Relaxed point defects in CsGaS2 (C2/c)

Each is one defect in a periodic cell, named by the atoms that it adds and removes. Nearby atoms may have rearranged, and its site needn't be the most stable one. Unless it was free, the lattice is the bulk crystal's, which may come from another functional.

One interstitial Ga atom (Cs16Ga17S32, charge +2, atomic moments summing to 0.7 μB), loosely relaxed in r2SCAN:
65
Lattice="0 -10.6734 0 -10.6735 0 -0.0103 2.6834 0 -16.0546" pbc="T T T"
Ga -3.255 -6.131 -15.25
S -3.253 -8.54 -14.735
S -0.808 -5.986 -14.664
S 1.852 -3.154 -14.695
S -6.138 -0.52 -14.639
Cs 1.956 -8.685 -14.465
Cs -6.504 -5.712 -14.481
Cs -0.641 -0.613 -14.481
Cs -3.578 -2.886 -14.394
Ga -4.824 -9.845 -13.305
Ga 0.574 -4.434 -13.273
Ga -7.47 -1.89 -13.272
Ga -1.921 -7.384 -13.119
S -3.406 -5.904 -12.267
S -6.141 -8.465 -12.157
S 1.809 -5.904 -12.084
S -6.104 -3.242 -12.072
S -0.837 -3.193 -12.066
S -3.41 -0.469 -12.128
S -0.583 -8.667 -11.966
S 1.913 -0.54 -11.997
Ga -4.744 -7.21 -10.891
Ga -2.09 -9.896 -10.761
Ga -7.492 -4.555 -10.833
Ga 0.579 -1.925 -10.784
Cs -3.399 -3.329 -9.681
Cs -8.641 -8.611 -9.619
S -6.082 -5.897 -9.553
Cs -0.667 -5.947 -9.58
Cs -6.014 -0.635 -9.638
S -3.401 -8.482 -9.502
S -0.803 -0.62 -9.452
S -8.792 -3.273 -9.434
S -7.261 -10.144 -6.554
S 0.813 -7.378 -6.627
S -4.617 -2.137 -6.643
S -1.864 -4.731 -6.546
Cs -1.948 -10.058 -6.389
Cs -4.599 -7.4 -6.388
Cs -7.275 -4.723 -6.386
Cs 0.739 -2.071 -6.325
Ga -8.593 -8.751 -5.266
Ga -3.256 -3.403 -5.259
Ga -0.489 -6.077 -5.233
Ga -5.92 -0.848 -5.239
S -9.905 -10.125 -4.029
S -4.59 -10.141 -4.036
S -7.199 -7.468 -4.003
S -1.868 -7.418 -4.041
S -4.545 -4.8 -4.002
S -1.887 -2.098 -4.011
S -9.85 -4.752 -3.914
S -7.262 -2.155 -3.92
Ga -0.537 -8.755 -2.784
Ga -3.255 -0.794 -2.773
Ga -8.591 -6.226 -2.745
Ga -5.793 -3.413 -2.743
Cs -4.4 -7.603 -1.95
Cs -7.256 -10.099 -1.659
Cs -1.918 -4.748 -1.655
Cs -9.996 -2.007 -1.679
S -1.905 -10.094 -1.467
S -9.906 -7.482 -1.35
S -7.101 -4.912 -1.333
S -4.538 -2.105 -1.34

S in place of one Cs atom (Cs15Ga16S33, charge +1), loosely relaxed in r2SCAN:
64
Lattice="0 -10.6734 0 -10.6735 0 -0.0103 2.6834 0 -16.0546" pbc="T T T"
Cs 1.943 -8.739 -14.68
S -3.301 -8.522 -14.717
S 2.156 -3.316 -14.711
S -0.55 -6.041 -14.635
Cs -3.656 -3.67 -14.557
S -6.027 -0.556 -14.64
Cs -0.753 -0.759 -14.481
Ga -4.585 -9.899 -13.492
Ga 0.766 -4.586 -13.486
Ga -1.949 -7.319 -13.26
Ga -7.313 -1.954 -13.273
S -6.617 -6.617 -13.095
S -0.594 -8.665 -12.051
S -6.012 -8.352 -12.079
S -8.352 -6.006 -12.084
S -8.656 -0.591 -12.066
S -3.194 -5.909 -11.988
S -0.529 -3.468 -12.034
S -5.912 -3.198 -11.99
S -3.473 -0.523 -12.04
Ga -2.01 -9.936 -10.828
Ga 0.741 -2.002 -10.833
Ga -4.476 -7.176 -10.679
Ga -7.172 -4.479 -10.673
Cs -3.236 -3.244 -9.685
Cs -8.742 -8.752 -9.578
Cs -0.643 -6.017 -9.552
Cs -6.013 -0.646 -9.558
S -0.695 -0.699 -9.546
S -3.339 -8.667 -9.393
S -5.91 -5.919 -9.396
S -8.663 -3.326 -9.401
S 0.669 -7.362 -6.679
S -4.651 -2.007 -6.696
S -7.337 -10.014 -6.63
S -2.004 -4.675 -6.639
Cs -2.006 -10.033 -6.383
Cs -7.333 -4.675 -6.364
Cs 0.655 -2.011 -6.353
Cs -4.671 -7.346 -6.335
Ga -8.697 -8.678 -5.289
Ga -0.665 -6.044 -5.302
Ga -3.349 -3.328 -5.295
Ga -5.972 -0.697 -5.302
S 0.657 -10.051 -4.055
S -7.328 -7.36 -4.067
S -2.033 -7.359 -4.066
S -4.659 -4.696 -4.06
S 0.651 -4.677 -4.072
S -7.348 -2.001 -4.072
S -4.675 -10.009 -4.042
S -1.99 -2.024 -4.037
Ga -0.644 -8.656 -2.812
Ga -8.712 -6.049 -2.823
Ga -6.002 -3.341 -2.821
Ga -3.377 -0.721 -2.792
Cs -7.355 -9.976 -1.682
Cs -4.69 -7.31 -1.739
Cs -1.964 -4.694 -1.676
Cs -9.974 -2.028 -1.746
S -2.019 -10.024 -1.5
S -7.36 -4.692 -1.534
S -10.02 -7.349 -1.437
S -4.703 -2.033 -1.409

S in place of one Cs atom (Cs15Ga16S33, charge +3), loosely relaxed in r2SCAN:
64
Lattice="0 -10.6734 0 -10.6735 0 -0.0103 2.6834 0 -16.0546" pbc="T T T"
S -7.239 -6.114 -15.891
S -3.303 -8.693 -14.711
S -0.658 -6.101 -14.674
S -5.964 -0.702 -14.617
Cs -3.551 -3.62 -14.471
S 2.153 -3.433 -14.522
Cs -0.849 -0.618 -14.469
Cs 2.074 -8.845 -14.437
S -7.187 -5.084 -14.275
Ga -4.609 -9.959 -13.311
Ga -2.062 -7.408 -13.281
Ga 0.447 -4.759 -13.288
Ga -7.16 -1.848 -13.092
S -8.385 -5.946 -12.454
S -6.035 -8.682 -12.114
S -0.612 -8.67 -12.061
S -3.333 -6.004 -12.057
S -0.753 -3.349 -12.129
S -3.331 -0.698 -12.067
S 1.931 -0.672 -12.074
S -5.881 -3.253 -11.922
Ga -4.654 -7.397 -10.886
Ga -2.008 -10.003 -10.834
Ga -7.236 -4.617 -10.772
Ga 0.653 -2.077 -10.838
Cs -8.675 -8.707 -9.711
Cs -3.283 -3.345 -9.675
Cs -0.782 -6.141 -9.606
Cs -5.913 -0.565 -9.611
S -3.343 -8.693 -9.457
S -6.048 -6.088 -9.525
S -8.805 -3.538 -9.537
S -0.655 -0.725 -9.516
S -4.628 -2.024 -6.71
Cs -2.058 -10.124 -6.585
S -7.342 -10.012 -6.616
S 0.678 -7.398 -6.647
S -1.95 -4.725 -6.612
Cs -7.227 -4.603 -6.595
Cs -4.654 -7.379 -6.415
Cs 0.699 -2.028 -6.429
Ga -8.688 -8.686 -5.309
Ga -0.62 -6.084 -5.316
Ga -3.315 -3.346 -5.326
Ga -5.951 -0.704 -5.333
S -4.638 -10.026 -4.065
S -4.633 -4.723 -4.099
S -7.32 -2.025 -4.1
S -1.951 -2.032 -4.069
S -7.306 -7.455 -3.958
S 0.619 -4.691 -3.979
S -9.91 -10.067 -3.936
S -2.001 -7.311 -3.944
Ga -8.284 -5.672 -3.18
Ga -1.015 -9.082 -3.141
Ga -5.884 -3.282 -2.888
Ga -3.396 -0.794 -2.842
Cs -9.942 -2.078 -1.68
Cs -7.179 -10.174 -1.568
Cs -4.701 -7.342 -1.631
S -7.23 -4.616 -1.563
Cs -2.112 -4.589 -1.626
S -2.041 -10.121 -1.481
S -4.643 -2.059 -1.407

S in place of one Cs atom (Cs15Ga16S33, charge -1), relaxed in r2SCAN:
64
Lattice="0 -10.6734 0 -10.6735 0 -0.0103 2.6834 0 -16.0546" pbc="T T T"
S -3.302 -8.677 -14.759
S 2.019 -3.321 -14.752
S -0.635 -6.025 -14.672
S -6.007 -0.656 -14.68
Cs -5.973 -5.987 -14.474
Cs -0.681 -0.696 -14.464
Cs 2 -8.687 -14.368
Cs -3.331 -3.345 -14.418
Ga -4.635 -9.973 -13.364
Ga 0.716 -4.646 -13.358
Ga -1.969 -7.397 -13.346
Ga -7.376 -1.987 -13.348
S -5.997 -8.62 -12.175
S -8.61 -6.009 -12.173
S -0.628 -8.741 -12.125
S -3.244 -5.986 -12.093
S -0.67 -3.379 -12.09
S -5.974 -3.259 -12.084
S -3.375 -0.686 -12.089
S 1.951 -0.639 -12.127
Ga -4.547 -7.42 -10.952
Ga -2.014 -10.017 -10.859
Ga -7.414 -4.56 -10.947
Ga 0.674 -2.017 -10.86
S -5.948 -5.962 -9.663
Cs -3.285 -3.309 -9.693
Cs -0.236 -6.347 -9.648
Cs -6.356 -0.222 -9.632
S -3.317 -8.676 -9.477
S -8.671 -3.324 -9.48
S -0.708 -0.72 -9.524
S -7.249 -7.276 -8.761
S -4.727 -2.036 -6.665
S -2.027 -4.728 -6.557
S -7.431 -10.102 -6.479
S 0.577 -7.439 -6.536
Cs -2.008 -10.027 -6.422
Cs -4.748 -7.414 -6.398
Cs -7.411 -4.753 -6.423
Cs 0.644 -2.016 -6.395
Ga -3.401 -3.347 -5.285
Ga -8.743 -8.708 -5.197
Ga -0.698 -6.09 -5.203
Ga -6.033 -0.756 -5.234
S -4.705 -10.05 -4.001
S -7.362 -7.386 -3.965
S -4.698 -4.739 -4.032
S 0.61 -4.688 -3.969
S -7.394 -2.071 -3.978
S -2.015 -2.047 -4.026
S 0.613 -10.078 -3.931
S -2.089 -7.376 -3.943
Ga -6.001 -3.376 -2.774
Ga -3.384 -0.741 -2.768
Ga -0.698 -8.686 -2.721
Ga -8.74 -6.063 -2.748
Cs -4.705 -7.368 -1.665
Cs -10.036 -2.036 -1.665
Cs -7.362 -10.054 -1.63
Cs -2.047 -4.693 -1.626
S -2.054 -10.059 -1.419
S -7.357 -4.714 -1.44
S -4.689 -2.065 -1.374
S -10.057 -7.364 -1.345

S in place of one Cs atom (Cs15Ga16S33, charge -3), relaxed in r2SCAN:
64
Lattice="0 -10.6734 0 -10.6735 0 -0.0103 2.6834 0 -16.0546" pbc="T T T"
S -3.384 -8.695 -14.802
S 1.998 -3.386 -14.771
S -0.647 -6.133 -14.677
S -6.129 -0.663 -14.686
Cs -5.977 -5.979 -14.511
Cs -0.686 -0.697 -14.481
Cs 1.99 -8.699 -14.381
Cs -3.348 -3.339 -14.401
Ga -4.742 -9.977 -13.401
Ga -2.047 -7.463 -13.353
Ga 0.706 -4.746 -13.374
Ga -7.448 -2.044 -13.335
S -6.075 -8.624 -12.183
S -8.617 -6.089 -12.176
S -0.723 -3.506 -12.172
S -3.506 -0.72 -12.177
S -0.728 -8.849 -12.15
S -3.316 -6.061 -12.1
S -6.046 -3.317 -12.085
S 1.837 -0.718 -12.131
Ga -2.14 -10.123 -10.887
Ga -4.688 -7.401 -10.868
Ga -7.397 -4.69 -10.866
Ga 0.56 -2.142 -10.884
Cs -3.458 -3.47 -9.712
S -1.064 -1.07 -9.68
Cs -0.283 -6.616 -9.606
S -6.018 -6.022 -9.552
Cs -6.631 -0.231 -9.553
S -3.419 -8.759 -9.501
S -8.762 -3.426 -9.496
S 0.942 -9.774 -8.086
S -4.559 -1.923 -6.603
Cs -2.025 -10.02 -6.514
S 0.942 -6.78 -6.519
S -1.925 -4.572 -6.509
Cs 0.668 -2.047 -6.47
S -6.793 -9.696 -6.42
Cs -4.552 -7.176 -6.287
Cs -7.193 -4.568 -6.32
Ga -9.025 -8.968 -6.184
Ga -3.259 -3.217 -5.217
Ga -5.792 -0.567 -5.172
Ga -0.504 -5.829 -5.127
S -9.924 -9.93 -4.233
S -1.893 -7.252 -4.008
S -1.858 -1.959 -3.953
S -7.216 -1.89 -3.987
S -4.467 -9.935 -3.861
S -7.133 -7.162 -3.9
S -4.564 -4.569 -3.944
S -9.949 -4.482 -3.776
Ga -0.461 -8.591 -2.86
Ga -8.502 -5.947 -2.751
Ga -5.895 -3.215 -2.696
Ga -3.175 -0.639 -2.674
Cs -7.361 -9.82 -1.829
Cs -4.612 -7.259 -1.68
Cs -9.922 -1.871 -1.693
Cs -1.935 -4.667 -1.604
S -1.768 -9.958 -1.43
S -9.917 -7.298 -1.381
S -7.279 -4.454 -1.329
S -4.547 -1.943 -1.309

S in place of one Cs atom (Cs15Ga16S33, charge +4, atomic moments summing to 0.6 μB), relaxed in r2SCAN:
64
Lattice="0 -10.6734 0 -10.6735 0 -0.0103 2.6834 0 -16.0546" pbc="T T T"
S -7.288 -6.135 -15.912
S -3.266 -8.73 -14.772
S -0.685 -6.087 -14.669
S -5.959 -0.669 -14.6
Cs 2.036 -8.855 -14.48
Cs -3.54 -3.568 -14.528
S 2.154 -3.422 -14.502
Cs -0.826 -0.664 -14.483
S -7.199 -5.101 -14.307
Ga -4.535 -9.981 -13.357
Ga -2.04 -7.46 -13.345
Ga 0.443 -4.761 -13.282
Ga -7.147 -1.853 -13.091
S -8.369 -5.942 -12.476
S -5.93 -8.547 -12.227
S -3.456 -6.08 -12.176
S -0.613 -8.642 -12.05
S -0.76 -3.368 -12.1
S 1.948 -0.661 -12.069
S -3.329 -0.692 -12.046
S -5.862 -3.264 -11.936
Ga -1.989 -10 -10.834
Ga -7.231 -4.609 -10.785
Ga 0.676 -2.084 -10.82
Ga -4.615 -7.416 -10.742
Cs -8.672 -8.698 -9.672
Cs -0.772 -6.1 -9.566
Cs -3.279 -3.331 -9.622
Cs -5.951 -0.584 -9.574
S -6.046 -6.089 -9.519
S -8.789 -3.547 -9.526
S -0.645 -0.72 -9.533
S -3.316 -8.708 -9.41
S 0.677 -7.388 -6.662
S -4.633 -2.018 -6.719
S -7.347 -10.008 -6.607
S -1.954 -4.729 -6.596
Cs -7.237 -4.621 -6.562
Cs -2.035 -10.122 -6.547
Cs -4.659 -7.381 -6.365
Cs 0.693 -2.044 -6.407
Ga -8.703 -8.679 -5.313
Ga -0.613 -6.088 -5.308
Ga -3.324 -3.339 -5.329
Ga -5.952 -0.706 -5.332
S -4.648 -10.028 -4.055
S -4.639 -4.71 -4.094
S -7.323 -2.019 -4.092
S -1.962 -2.036 -4.06
S -7.316 -7.458 -3.955
S 0.61 -4.691 -3.963
S -9.921 -10.07 -3.947
S -2.003 -7.311 -3.942
Ga -8.295 -5.679 -3.171
Ga -1.014 -9.077 -3.138
Ga -5.892 -3.277 -2.871
Ga -3.407 -0.798 -2.833
Cs -4.692 -7.35 -1.673
Cs -9.946 -2.072 -1.699
Cs -7.212 -10.157 -1.606
S -7.236 -4.622 -1.558
Cs -2.137 -4.588 -1.645
S -2.047 -10.121 -1.483
S -4.657 -2.049 -1.391

S in place of one Cs atom (Cs15Ga16S33, charge +2, atomic moments summing to 0.6 μB), loosely relaxed in r2SCAN:
64
Lattice="0 -10.6734 0 -10.6735 0 -0.0103 2.6834 0 -16.0546" pbc="T T T"
S -6.975 -5.125 -15.153
S -3.302 -8.748 -14.685
S 2.229 -3.695 -14.706
S -0.611 -6.184 -14.637
S -5.9 -0.772 -14.626
Cs -0.782 -0.615 -14.478
Cs 2.263 -8.638 -14.434
Cs -3.44 -3.639 -14.41
Ga -4.571 -10.048 -13.278
Ga -2.001 -7.487 -13.274
Ga 0.645 -4.974 -13.2
Ga -7.108 -2.062 -13.21
S -0.603 -3.407 -12.218
S 1.987 -0.809 -12.242
S -5.97 -8.765 -12.041
S -0.592 -8.765 -12.039
S -8.597 -6.175 -12.011
S -3.291 -6.094 -12.039
S -5.899 -3.476 -12.015
S -3.297 -0.783 -12.039
Ga 0.741 -2.141 -10.854
Ga -1.976 -10.078 -10.812
Ga -4.611 -7.452 -10.791
Ga -7.299 -4.77 -10.789
Cs -8.656 -8.779 -9.704
Cs -3.278 -3.404 -9.702
Cs -0.662 -6.108 -9.622
Cs -5.989 -0.72 -9.649
S -5.957 -6.1 -9.455
S -8.648 -3.424 -9.467
S -0.593 -0.794 -9.533
S -3.295 -8.771 -9.412
S -4.668 -1.951 -6.712
Cs -2.025 -10.099 -6.573
S 0.65 -7.321 -6.575
S -1.977 -4.655 -6.601
S -7.334 -9.842 -6.547
Cs -7.33 -4.698 -6.451
Cs 0.716 -1.974 -6.451
Cs -4.628 -7.319 -6.389
Ga -0.637 -5.967 -5.26
Ga -3.359 -3.273 -5.332
Ga -5.963 -0.604 -5.327
Ga -8.716 -8.574 -5.193
S -4.649 -9.919 -4.058
S -4.686 -4.644 -4.11
S -2 -1.952 -4.069
S -7.351 -1.925 -4.12
S -9.982 -10.042 -3.95
S 0.601 -4.537 -3.995
S -1.992 -7.203 -3.859
S -7.519 -7.321 -3.706
Ga -1.032 -9.005 -3.099
Ga -5.946 -3.203 -2.898
Ga -3.427 -0.7 -2.837
Ga -8.627 -5.645 -2.706
Cs -9.99 -2.014 -1.653
Cs -7.24 -10.123 -1.56
Cs -4.74 -7.29 -1.594
Cs -2.319 -4.424 -1.623
S -2.069 -10.053 -1.455
S -7.208 -4.442 -1.469
S -4.718 -1.93 -1.427
S -10.158 -6.16 -0.757

S in place of one Cs atom (Cs15Ga16S33, charge -2, atomic moments summing to 0.6 μB), relaxed in r2SCAN:
64
Lattice="0 -10.6734 0 -10.6735 0 -0.0103 2.6834 0 -16.0546" pbc="T T T"
S -3.352 -8.654 -14.797
S 2.01 -3.319 -14.765
S -0.651 -6.041 -14.68
S -6.054 -0.628 -14.691
Cs -5.98 -5.962 -14.5
Cs -0.684 -0.665 -14.483
Cs 2.002 -8.66 -14.368
Cs -3.348 -3.324 -14.429
Ga -4.688 -9.938 -13.38
Ga -2.03 -7.392 -13.36
Ga 0.718 -4.662 -13.366
Ga -7.397 -1.988 -13.343
S -0.684 -8.747 -12.152
S -6.037 -8.596 -12.161
S -8.608 -6.014 -12.168
S -3.305 -5.989 -12.112
S -0.69 -3.392 -12.136
S -6.009 -3.272 -12.095
S -3.43 -0.672 -12.145
S 1.911 -0.645 -12.131
Ga -2.081 -10.023 -10.887
Ga -4.658 -7.34 -10.87
Ga -7.36 -4.632 -10.867
Ga 0.63 -2.034 -10.868
Cs -0.399 -6.304 -9.74
Cs -3.376 -3.329 -9.741
S -5.963 -5.945 -9.552
S -0.858 -0.814 -9.594
Cs -6.389 -0.323 -9.626
S -3.358 -8.674 -9.492
S -8.712 -3.347 -9.493
S -9.134 -9.926 -7.665
S -4.553 -1.979 -6.658
S 0.592 -6.998 -6.606
Cs -1.843 -9.929 -6.504
S -6.718 -9.743 -6.467
S -2.013 -4.631 -6.533
Cs -4.508 -7.214 -6.392
Cs -7.32 -4.689 -6.449
Cs 0.568 -2.182 -6.4
Ga -8.834 -8.723 -5.653
Ga -3.326 -3.277 -5.243
Ga -5.777 -0.673 -5.224
Ga -0.657 -5.899 -5.139
S -7.402 -7.361 -4.153
S -9.99 -10.005 -4.091
S -7.27 -1.955 -4.069
S -4.647 -4.656 -4.008
S -4.497 -9.993 -3.92
S -1.996 -7.295 -3.923
S -10.022 -4.563 -3.855
S -1.933 -2.032 -3.95
Ga -0.565 -8.646 -2.776
Ga -8.651 -6.056 -2.827
Ga -5.958 -3.284 -2.777
Ga -3.247 -0.698 -2.683
Cs -7.343 -9.955 -1.764
Cs -4.711 -7.302 -1.728
Cs -9.953 -1.946 -1.681
Cs -2.004 -4.675 -1.584
S -7.303 -4.659 -1.479
S -1.876 -10.014 -1.389
S -9.945 -7.347 -1.366
S -4.65 -2.003 -1.347

S in place of one Ga atom (Cs16Ga15S33, charge +3), loosely relaxed in r2SCAN:
64
Lattice="0 -10.6734 0 -10.6735 0 -0.0103 2.6834 0 -16.0546" pbc="T T T"
S -3.323 -8.653 -14.685
S 2.042 -3.342 -14.678
S -0.641 -6.002 -14.601
S -5.981 -0.659 -14.603
Cs -0.66 -0.668 -14.369
Cs 2.015 -8.672 -14.287
Cs -5.979 -5.988 -14.298
Cs -3.32 -3.327 -14.272
Ga -4.62 -9.969 -13.277
Ga -2.003 -7.356 -13.275
Ga 0.717 -4.637 -13.276
Ga -7.337 -2.018 -13.278
S -0.666 -3.322 -12.052
S -5.999 -8.66 -12.043
S -0.632 -8.672 -12.046
S -8.652 -6.011 -12.043
S -3.313 -5.978 -12.039
S -5.97 -3.322 -12.027
S -3.316 -0.672 -12.037
S 2.012 -0.642 -12.048
Ga -2.009 -9.969 -10.798
Ga -4.625 -7.351 -10.802
Ga -7.351 -4.634 -10.797
Ga 0.699 -2.009 -10.807
Cs -8.655 -8.666 -9.766
Cs -0.651 -5.99 -9.726
Cs -3.312 -3.325 -9.731
Cs -5.993 -0.651 -9.702
S -5.987 -6 -9.482
S -0.652 -0.656 -9.479
S -3.317 -8.656 -9.402
S -8.672 -3.32 -9.414
Cs -2.098 -10.115 -6.565
S 0.673 -7.34 -6.64
Cs -7.26 -4.603 -6.617
S -4.652 -1.992 -6.623
S -7.257 -9.848 -6.492
Cs -4.604 -7.297 -6.547
S -1.839 -4.59 -6.487
Cs 0.707 -1.929 -6.544
Ga -8.802 -8.701 -5.31
Ga -0.691 -6.137 -5.306
Ga -3.331 -3.293 -5.239
Ga -5.956 -0.665 -5.243
S -4.65 -4.749 -4.061
S -7.409 -1.99 -4.067
S -9.954 -10.078 -3.956
S -4.682 -9.972 -3.96
S -2.067 -7.294 -3.955
S -1.964 -2.02 -3.955
S -7.457 -7.217 -3.919
S -9.88 -4.793 -3.927
Ga -0.921 -8.931 -3.026
Ga -5.9 -3.238 -3.004
S -8.702 -6.035 -2.805
Ga -3.41 -0.744 -2.761
S -7.496 -4.827 -1.68
S -9.79 -7.119 -1.567
Cs -7.258 -10.109 -1.472
Cs -4.624 -7.378 -1.477
Cs -2.101 -4.591 -1.466
Cs -10.045 -1.957 -1.482
S -2.033 -10.037 -1.437
S -4.757 -2.088 -1.404

S in place of one Ga atom (Cs16Ga15S33, charge +1), loosely relaxed in r2SCAN:
64
Lattice="0 -10.6734 0 -10.6735 0 -0.0103 2.6834 0 -16.0546" pbc="T T T"
S -3.305 -8.655 -14.685
S 2.038 -3.324 -14.682
S -0.616 -6.01 -14.606
S -5.993 -0.633 -14.61
Cs -5.949 -5.96 -14.505
Cs -3.271 -3.282 -14.362
Cs -0.634 -0.646 -14.413
Cs 2.028 -8.66 -14.337
Ga -4.624 -9.96 -13.29
Ga -1.993 -7.343 -13.29
Ga 0.725 -4.634 -13.287
Ga -7.327 -2.009 -13.293
S -5.993 -8.633 -12.058
S -8.623 -5.996 -12.056
S -3.312 -5.962 -12.064
S -5.952 -3.321 -12.054
S -8.642 -0.636 -12.051
S -0.628 -8.659 -12.039
S -0.644 -3.319 -12.04
S -3.317 -0.656 -12.036
Ga -2 -9.967 -10.796
Ga -4.623 -7.325 -10.813
Ga -7.316 -4.63 -10.804
Ga 0.726 -2.011 -10.798
Cs -8.644 -8.653 -9.734
Cs -0.639 -5.984 -9.696
Cs -3.31 -3.324 -9.72
Cs -5.986 -0.645 -9.682
S -5.971 -5.981 -9.467
S -0.637 -0.658 -9.477
S -3.316 -8.64 -9.417
S -8.639 -3.327 -9.411
S 0.702 -7.315 -6.655
S -4.643 -1.985 -6.665
S -7.275 -9.884 -6.567
S -1.876 -4.605 -6.559
Cs -2.076 -10.088 -6.52
Cs -4.661 -7.294 -6.463
Cs 0.709 -1.989 -6.461
Cs -7.29 -4.623 -6.408
Ga -8.807 -8.746 -5.317
Ga -0.735 -6.145 -5.319
Ga -3.331 -3.289 -5.254
Ga -5.959 -0.673 -5.264
S 0.61 -10.144 -4.094
S -2.136 -7.402 -4.108
S -4.657 -9.949 -4.044
S -4.652 -4.657 -4.042
S -7.324 -1.992 -4.047
S -1.936 -1.986 -4.03
S -7.603 -7.358 -3.82
S -10.025 -4.941 -3.83
Ga -0.847 -8.851 -2.968
Ga -3.338 -0.665 -2.795
Ga -5.915 -3.248 -2.726
S -8.942 -6.272 -2.649
S -10.219 -7.543 -1.557
Cs -4.753 -7.241 -1.588
Cs -9.91 -2.083 -1.593
Cs -7.225 -10.161 -1.549
Cs -2.159 -4.554 -1.541
S -2.018 -10.018 -1.448
S -4.585 -1.91 -1.388
S -7.097 -4.424 -1.297

S in place of one Ga atom (Cs16Ga15S33, charge +2, atomic moments summing to 0.6 μB), loosely relaxed in r2SCAN:
64
Lattice="0 -10.6734 0 -10.6735 0 -0.0103 2.6834 0 -16.0546" pbc="T T T"
S -3.314 -8.651 -14.693
S 2.042 -3.329 -14.687
S -0.627 -5.999 -14.602
S -5.98 -0.644 -14.607
Cs -5.962 -5.971 -14.383
Cs -0.63 -0.638 -14.385
Cs 2.021 -8.666 -14.3
Cs -3.277 -3.287 -14.26
Ga -4.616 -9.96 -13.284
Ga -1.999 -7.347 -13.287
Ga 0.728 -4.629 -13.282
Ga -7.327 -2.015 -13.291
S -5.994 -8.642 -12.055
S -8.631 -6.003 -12.055
S -3.311 -5.966 -12.056
S -8.64 -0.636 -12.058
S -0.623 -8.655 -12.047
S -5.953 -3.32 -12.049
S -0.644 -3.313 -12.046
S -3.309 -0.655 -12.035
Ga -1.995 -9.958 -10.799
Ga -4.612 -7.342 -10.812
Ga -7.328 -4.626 -10.81
Ga 0.729 -2.007 -10.803
Cs -8.644 -8.658 -9.762
Cs -0.647 -5.98 -9.727
Cs -3.309 -3.319 -9.731
Cs -5.984 -0.647 -9.701
S -5.971 -5.986 -9.491
S -0.636 -0.655 -9.486
S -3.308 -8.644 -9.406
S -8.642 -3.32 -9.412
S 0.683 -7.329 -6.668
S -7.275 -9.912 -6.567
S -1.901 -4.606 -6.56
S -4.655 -1.999 -6.642
Cs -2.09 -10.103 -6.538
Cs -4.661 -7.314 -6.507
Cs -7.274 -4.615 -6.512
Cs 0.688 -1.985 -6.504
Ga -8.82 -8.77 -5.365
Ga -0.763 -6.156 -5.361
Ga -5.967 -0.689 -5.255
Ga -3.346 -3.302 -5.245
S 0.637 -10.121 -4.054
S -2.115 -7.374 -4.062
S -4.682 -9.965 -4.009
S -4.665 -4.693 -4.024
S -7.363 -2 -4.033
S -1.957 -2.01 -4
S -7.59 -7.346 -3.88
S -10.014 -4.924 -3.887
Ga -0.822 -8.827 -2.954
S -8.888 -6.218 -2.761
Ga -5.892 -3.219 -2.807
Ga -3.352 -0.678 -2.782
S -10.079 -7.403 -1.584
Cs -7.255 -10.145 -1.508
Cs -4.667 -7.332 -1.541
Cs -2.141 -4.584 -1.503
Cs -10.001 -1.996 -1.547
S -2.007 -10.002 -1.441
S -4.631 -1.955 -1.365
S -7.105 -4.432 -1.271

Cs in place of one S atom (Cs17Ga16S31, charge +1), loosely relaxed in r2SCAN:
64
Lattice="0 -10.6734 0 -10.6735 0 -0.0103 2.6834 0 -16.0546" pbc="T T T"
Cs -8.071 -9.446 -15.149
S -3.103 -8.571 -14.689
S 2.064 -3.111 -14.665
S -5.625 -0.86 -14.675
Cs -5.936 -5.895 -14.563
Cs -3.114 -3.393 -14.391
Cs -0.657 -0.506 -14.387
S -0.34 -5.931 -14.243
Ga -4.382 -10.017 -13.41
Ga -7.219 -1.907 -13.291
Ga -1.941 -7.245 -13.152
Ga 0.995 -4.321 -12.958
Cs 1.992 -7.526 -12.38
S -5.865 -8.766 -12.303
S -8.61 -0.485 -12.06
S -3.389 -5.917 -11.992
S -5.99 -3.3 -12.036
S -0.681 -3.13 -11.988
S -3.272 -0.7 -12.002
S -0.797 -8.634 -11.764
Ga -7.75 -4.418 -11.112
Ga -4.81 -7.325 -10.902
Ga 0.647 -1.802 -10.751
Ga -2.208 -9.947 -10.617
S -6.585 -6.159 -9.889
Cs -3.4 -3.301 -9.667
Cs -5.996 -0.625 -9.683
Cs -0.616 -5.852 -9.554
S -3.607 -8.603 -9.36
S -8.725 -3.139 -9.413
S -0.796 -0.618 -9.347
Cs -8.9 -9.012 -9.213
S -4.675 -2.003 -6.667
S 0.649 -7.317 -6.58
S -2.028 -4.655 -6.599
S -7.34 -10.014 -6.541
Cs -7.349 -4.648 -6.503
Cs -2.064 -9.975 -6.353
Cs -4.733 -7.314 -6.355
Cs 0.634 -1.99 -6.325
Ga -3.375 -3.312 -5.264
Ga -5.975 -0.708 -5.264
Ga -8.686 -8.644 -5.218
Ga -0.684 -5.978 -5.242
S -4.681 -9.995 -4.032
S 0.663 -10.009 -3.977
S -7.313 -7.317 -4.008
S -2.059 -7.287 -4.013
S -4.67 -4.692 -4.02
S 0.659 -4.619 -4.027
S -7.347 -2.022 -4.034
S -1.992 -2.023 -4.011
Ga -0.679 -8.609 -2.811
Ga -8.683 -5.979 -2.805
Ga -5.964 -3.309 -2.779
Ga -3.387 -0.716 -2.803
Cs -7.235 -10.021 -1.669
Cs -4.63 -7.298 -1.659
Cs -9.94 -2.052 -1.728
S -2.075 -9.974 -1.532
S -7.318 -4.661 -1.457
Cs -2.019 -4.631 -1.519
S -10.035 -7.267 -1.433
S -4.672 -1.996 -1.37
